Relaxed structures: Zr2PdAl3

In Zr2PdAl3, one Zr atom in 8 was replaced by Ti, Y or Nb. All runs used one cell of 24 atoms, in which the atoms and the lattice relaxed.

Zr2PdAl3 (R-3m), relaxed in optPBE-vdW (VASP):
{"group": "R-3m", "cell": {"a": 5.379, "c": 12.661}, "sites": [["Al", "9d", 0, 0.5, 0.5], ["Pd", "3a", 0, 0, 0], ["Zr", "6c", 0, 0, 0.3752]]}

Zr2PdAl3 (R-3m), relaxed in LDA (our DFT code):
{"group": "R-3m", "cell": {"a": 5.283, "c": 12.361}, "sites": [["Al", "9d", 0, 0.5, 0.5], ["Pd", "3a", 0, 0, 0], ["Zr", "6c", 0, 0, 0.376]]}

Zr2PdAl3 (R-3m), relaxed in r2SCAN+SOC (our DFT code):
{"group": "R-3m", "cell": {"a": 5.341, "c": 12.635}, "sites": [["Al", "9d", 0, 0.5, 0.5], ["Pd", "3a", 0, 0, 0], ["Zr", "6c", 0, 0, 0.3742]]}

Ti substituting for Zr in Zr2PdAl3 (R-3m), 1 in 8, relaxed in r2SCAN (our DFT code):
{"group": "R3m", "cell": {"a": 10.647, "c": 12.569}, "sites": [["Al", "9b", 0.0833, 0.1667, 0.167], ["Al", "9b", 0.1663, 0.0831, 0.8323], ["Al", "18c", 0.0846, 0.4179, 0.167], ["Pd", "3a", 0, 0, 0.9997], ["Pd", "9b", 0.1677, 0.3354, 0.3333], ["Ti", "3a", 0, 0, 0.6252], ["Zr", "3a", 0, 0, 0.3773], ["Zr", "9b", 0.0007, 0.5003, 0.6256], ["Zr", "9b", 0.0038, 0.5019, 0.3738]]}

Ti substituting for Zr in Zr2PdAl3 (R-3m), 1 in 8, relaxed in PBEsol (VASP):
{"group": "R3m", "cell": {"a": 10.605, "c": 12.463}, "sites": [["Al", "9b", 0.0834, 0.1667, 0.1669], ["Al", "9b", 0.1662, 0.0831, 0.8322], ["Al", "18c", 0.0847, 0.418, 0.1671], ["Pd", "3a", 0, 0, 0.9997], ["Pd", "9b", 0.1675, 0.335, 0.3334], ["Ti", "3a", 0, 0, 0.6244], ["Zr", "3a", 0, 0, 0.3778], ["Zr", "9b", 0.0005, 0.5003, 0.6248], ["Zr", "9b", 0.0035, 0.5017, 0.3746]]}

Ti substituting for Zr in Zr2PdAl3 (R-3m), 1 in 8, relaxed in optPBE-vdW (VASP):
{"group": "R3m", "cell": {"a": 10.719, "c": 12.609}, "sites": [["Al", "9b", 0.0833, 0.1667, 0.167], ["Al", "9b", 0.1662, 0.0831, 0.8323], ["Al", "18c", 0.0846, 0.4179, 0.167], ["Pd", "3a", 0, 0, 0.9998], ["Pd", "9b", 0.1677, 0.3354, 0.3333], ["Ti", "3a", 0, 0, 0.6246], ["Zr", "3a", 0, 0, 0.3781], ["Zr", "9b", 0.0005, 0.5003, 0.6249], ["Zr", "9b", 0.0037, 0.5018, 0.3745]]}

Ti substituting for Zr in Zr2PdAl3 (R-3m), 1 in 8, relaxed in LDA (our DFT code):
{"group": "R3m", "cell": {"a": 10.525, "c": 12.317}, "sites": [["Al", "9b", 0.0834, 0.1668, 0.1669], ["Al", "9b", 0.1661, 0.0831, 0.832], ["Al", "18c", 0.0849, 0.4182, 0.1672], ["Pd", "3a", 0, 0, 0.9997], ["Pd", "9b", 0.1675, 0.335, 0.3334], ["Ti", "3a", 0, 0, 0.6239], ["Zr", "3a", 0, 0, 0.3783], ["Zr", "9b", 0.0005, 0.5002, 0.6243], ["Zr", "9b", 0.0033, 0.5017, 0.3752]]}

Ti substituting for Zr in Zr2PdAl3 (R-3m), 1 in 8, relaxed in r2SCAN+SOC (our DFT code):
{"group": "R3m", "cell": {"a": 10.643, "c": 12.575}, "sites": [["Al", "9b", 0.0833, 0.1667, 0.1669], ["Al", "9b", 0.1663, 0.0831, 0.8323], ["Al", "18c", 0.0846, 0.4179, 0.167], ["Pd", "3a", 0, 0, 0.9997], ["Pd", "9b", 0.1678, 0.3355, 0.3333], ["Ti", "3a", 0, 0, 0.6254], ["Zr", "3a", 0, 0, 0.3771], ["Zr", "9b", 0.0007, 0.5003, 0.6258], ["Zr", "9b", 0.0038, 0.5019, 0.3736]]}

Ti substituting for Zr in Zr2PdAl3 (R-3m), 1 in 8, relaxed in HSE06 (our DFT code):
{"group": "R3m", "cell": {"a": 10.645, "c": 12.543}, "sites": [["Al", "9b", 0.0833, 0.1666, 0.1675], ["Al", "9b", 0.1662, 0.0831, 0.8331], ["Al", "18c", 0.0842, 0.4175, 0.1663], ["Pd", "3a", 0, 0, 0], ["Pd", "9b", 0.1689, 0.3379, 0.3331], ["Ti", "3a", 0, 0, 0.6256], ["Zr", "3a", 0, 0, 0.3784], ["Zr", "9b", 0.0009, 0.5005, 0.6259], ["Zr", "9b", 0.0039, 0.5019, 0.3731]]}

Y substituting for Zr in Zr2PdAl3 (R-3m), 1 in 8, relaxed in r2SCAN (our DFT code):
{"group": "R3m", "cell": {"a": 10.737, "c": 12.692}, "sites": [["Al", "9b", 0.083, 0.1661, 0.1681], ["Al", "9b", 0.1675, 0.0838, 0.8379], ["Al", "18c", 0.0793, 0.4126, 0.1639], ["Pd", "3a", 0, 0, 0.0022], ["Pd", "9b", 0.1682, 0.3364, 0.3328], ["Y", "3a", 0, 0, 0.6261], ["Zr", "3a", 0, 0, 0.3734], ["Zr", "9b", 0.1671, 0.3342, 0.958], ["Zr", "9b", 0.1679, 0.3357, 0.7082]]}

Y substituting for Zr in Zr2PdAl3 (R-3m), 1 in 8, relaxed in PBEsol (VASP):
{"group": "R3m", "cell": {"a": 10.694, "c": 12.569}, "sites": [["Al", "9b", 0.0831, 0.1662, 0.1676], ["Al", "9b", 0.1677, 0.0838, 0.8378], ["Al", "18c", 0.0796, 0.4127, 0.1642], ["Pd", "3a", 0, 0, 0.0021], ["Pd", "9b", 0.1678, 0.3356, 0.3328], ["Y", "3a", 0, 0, 0.6254], ["Zr", "3a", 0, 0, 0.374], ["Zr", "9b", 0.167, 0.334, 0.9572], ["Zr", "9b", 0.1682, 0.3365, 0.709]]}

Y substituting for Zr in Zr2PdAl3 (R-3m), 1 in 8, relaxed in optPBE-vdW (VASP):
{"group": "R3m", "cell": {"a": 10.809, "c": 12.728}, "sites": [["Al", "9b", 0.0831, 0.1663, 0.1679], ["Al", "9b", 0.1676, 0.0838, 0.8381], ["Al", "18c", 0.0795, 0.4128, 0.1639], ["Pd", "3a", 0, 0, 0.0024], ["Pd", "9b", 0.1684, 0.3367, 0.3327], ["Y", "3a", 0, 0, 0.6258], ["Zr", "3a", 0, 0, 0.3737], ["Zr", "9b", 0.1671, 0.3343, 0.9572], ["Zr", "9b", 0.1685, 0.337, 0.7089]]}

Y substituting for Zr in Zr2PdAl3 (R-3m), 1 in 8, relaxed in LDA (our DFT code):
{"group": "R3m", "cell": {"a": 10.613, "c": 12.424}, "sites": [["Al", "9b", 0.0831, 0.1661, 0.1677], ["Al", "9b", 0.1677, 0.0838, 0.838], ["Al", "18c", 0.0795, 0.4126, 0.1641], ["Pd", "3a", 0, 0, 0.0022], ["Pd", "9b", 0.1679, 0.3358, 0.3328], ["Y", "3a", 0, 0, 0.6248], ["Zr", "3a", 0, 0, 0.3751], ["Zr", "9b", 0.167, 0.3339, 0.9567], ["Zr", "9b", 0.1682, 0.3364, 0.7094]]}

Y substituting for Zr in Zr2PdAl3 (R-3m), 1 in 8, relaxed in r2SCAN+SOC (our DFT code):
{"group": "R3m", "cell": {"a": 10.734, "c": 12.696}, "sites": [["Al", "9b", 0.083, 0.166, 0.1681], ["Al", "9b", 0.1675, 0.0838, 0.8379], ["Al", "18c", 0.0793, 0.4125, 0.164], ["Pd", "3a", 0, 0, 0.0022], ["Pd", "9b", 0.1682, 0.3364, 0.3328], ["Y", "3a", 0, 0, 0.6261], ["Zr", "3a", 0, 0, 0.3733], ["Zr", "9b", 0.1671, 0.3342, 0.9581], ["Zr", "9b", 0.1678, 0.3356, 0.708]]}

Y substituting for Zr in Zr2PdAl3 (R-3m), 1 in 8, relaxed in HSE06 (our DFT code):
{"group": "R3m", "cell": {"a": 10.735, "c": 12.676}, "sites": [["Al", "9b", 0.083, 0.166, 0.1688], ["Al", "9b", 0.1676, 0.0838, 0.8384], ["Al", "18c", 0.0792, 0.4125, 0.1634], ["Pd", "3a", 0, 0, 0.0026], ["Pd", "9b", 0.169, 0.3381, 0.3327], ["Y", "3a", 0, 0, 0.6273], ["Zr", "3a", 0, 0, 0.3729], ["Zr", "9b", 0.1674, 0.3348, 0.9583], ["Zr", "9b", 0.1676, 0.3352, 0.7074]]}

Nb substituting for Zr in Zr2PdAl3 (R-3m), 1 in 8, relaxed in r2SCAN (our DFT code):
{"group": "R3m", "cell": {"a": 10.643, "c": 12.568}, "sites": [["Al", "9b", 0.0832, 0.1664, 0.1655], ["Al", "9b", 0.1659, 0.083, 0.8297], ["Al", "18c", 0.0858, 0.4189, 0.169], ["Nb", "3a", 0, 0, 0.6216], ["Pd", "3a", 0, 0, 0.9983], ["Pd", "9b", 0.0041, 0.5021, 0.0006], ["Zr", "3a", 0, 0, 0.3792], ["Zr", "9b", 0.0014, 0.5007, 0.6253], ["Zr", "9b", 0.0053, 0.5026, 0.3744]]}

Nb substituting for Zr in Zr2PdAl3 (R-3m), 1 in 8, relaxed in PBEsol (VASP):
{"group": "R3m", "cell": {"a": 10.602, "c": 12.451}, "sites": [["Al", "9b", 0.0832, 0.1665, 0.1657], ["Al", "9b", 0.1658, 0.0829, 0.8297], ["Al", "18c", 0.0858, 0.419, 0.1689], ["Nb", "3a", 0, 0, 0.6212], ["Pd", "3a", 0, 0, 0.9983], ["Pd", "9b", 0.0033, 0.5016, 0.0006], ["Zr", "3a", 0, 0, 0.3794], ["Zr", "9b", 0.0012, 0.5006, 0.6248], ["Zr", "9b", 0.0047, 0.5024, 0.3751]]}

Nb substituting for Zr in Zr2PdAl3 (R-3m), 1 in 8, relaxed in optPBE-vdW (VASP):
{"group": "R3m", "cell": {"a": 10.717, "c": 12.6}, "sites": [["Al", "9b", 0.0832, 0.1664, 0.1655], ["Al", "9b", 0.1659, 0.0829, 0.8297], ["Al", "18c", 0.0858, 0.4189, 0.169], ["Nb", "3a", 0, 0, 0.6211], ["Pd", "3a", 0, 0, 0.9982], ["Pd", "9b", 0.0041, 0.5021, 0.0007], ["Zr", "3a", 0, 0, 0.3796], ["Zr", "9b", 0.0015, 0.5008, 0.6248], ["Zr", "9b", 0.0054, 0.5027, 0.375]]}

Nb substituting for Zr in Zr2PdAl3 (R-3m), 1 in 8, relaxed in LDA (our DFT code):
{"group": "R3m", "cell": {"a": 10.526, "c": 12.306}, "sites": [["Al", "9b", 0.0832, 0.1665, 0.1657], ["Al", "9b", 0.1658, 0.0829, 0.8295], ["Al", "18c", 0.0858, 0.4191, 0.169], ["Nb", "3a", 0, 0, 0.6208], ["Pd", "3a", 0, 0, 0.9982], ["Pd", "9b", 0.0033, 0.5017, 0.0006], ["Zr", "3a", 0, 0, 0.3797], ["Zr", "9b", 0.0012, 0.5006, 0.6242], ["Zr", "9b", 0.0047, 0.5023, 0.3758]]}

Nb substituting for Zr in Zr2PdAl3 (R-3m), 1 in 8, relaxed in r2SCAN+SOC (our DFT code):
{"group": "R3m", "cell": {"a": 10.639, "c": 12.573}, "sites": [["Al", "9b", 0.0832, 0.1664, 0.1654], ["Al", "9b", 0.1659, 0.0829, 0.8297], ["Al", "18c", 0.0858, 0.4189, 0.169], ["Nb", "3a", 0, 0, 0.6217], ["Pd", "3a", 0, 0, 0.9983], ["Pd", "9b", 0.0043, 0.5021, 0.0006], ["Zr", "3a", 0, 0, 0.3791], ["Zr", "9b", 0.0014, 0.5007, 0.6255], ["Zr", "9b", 0.0053, 0.5027, 0.3743]]}

Nb substituting for Zr in Zr2PdAl3 (R-3m), 1 in 8, relaxed in HSE06 (our DFT code):
{"group": "R3m", "cell": {"a": 10.636, "c": 12.547}, "sites": [["Al", "9b", 0.0832, 0.1663, 0.1649], ["Al", "9b", 0.1659, 0.0829, 0.8292], ["Al", "18c", 0.086, 0.419, 0.1695], ["Nb", "3a", 0, 0, 0.6215], ["Pd", "3a", 0, 0, 0.998], ["Pd", "9b", 0.0059, 0.5029, 0.0007], ["Zr", "3a", 0, 0, 0.3796], ["Zr", "9b", 0.0022, 0.5011, 0.6257], ["Zr", "9b", 0.0064, 0.5032, 0.3742]]}
